Relaxed surfaces of ReTcB4 (Pmm2)

Miller indices refer to the conventional cell with roughly a = 4.6 Å, b = 2.9 Å, c = 4.1 Å. A slab's termination, or an adsorbate's site, needn't be the most stable one. Unless it was free, the lattice is the bulk crystal's, which may come from another functional.

A (110) slab (20 B, 5 Re and 5 Tc atoms), relaxed in r2SCAN:
30
Lattice="4.099 0 0 0 5.435 0 0 0 25.2736" pbc="T T F"
B 2.617 3.109 7.429
B 1.466 0.379 7.451
Tc 3.567 1.218 7.836
Re 0.526 3.937 7.842
B 1.522 1.967 8.097
B 2.577 4.687 8.109
B 2.552 1.612 9.713
B 1.551 4.332 9.724
Re 0.535 2.374 10.189
Tc 3.572 5.093 10.195
B 1.55 0.414 10.664
B 2.552 3.132 10.667
B 2.556 0.058 12.158
B 1.548 2.776 12.16
Re 0.544 0.821 12.637
Tc 3.566 3.539 12.637
B 2.556 1.584 13.116
B 1.548 4.301 13.113
B 1.55 1.229 14.609
B 2.552 3.945 14.607
Tc 3.572 1.984 15.078
Re 0.535 4.703 15.084
B 1.551 2.745 15.55
B 2.552 0.03 15.561
B 2.577 2.39 17.165
B 1.522 5.11 17.176
Tc 3.567 0.425 17.438
Re 0.526 3.14 17.431
B 1.466 1.263 17.823
B 2.617 3.968 17.845
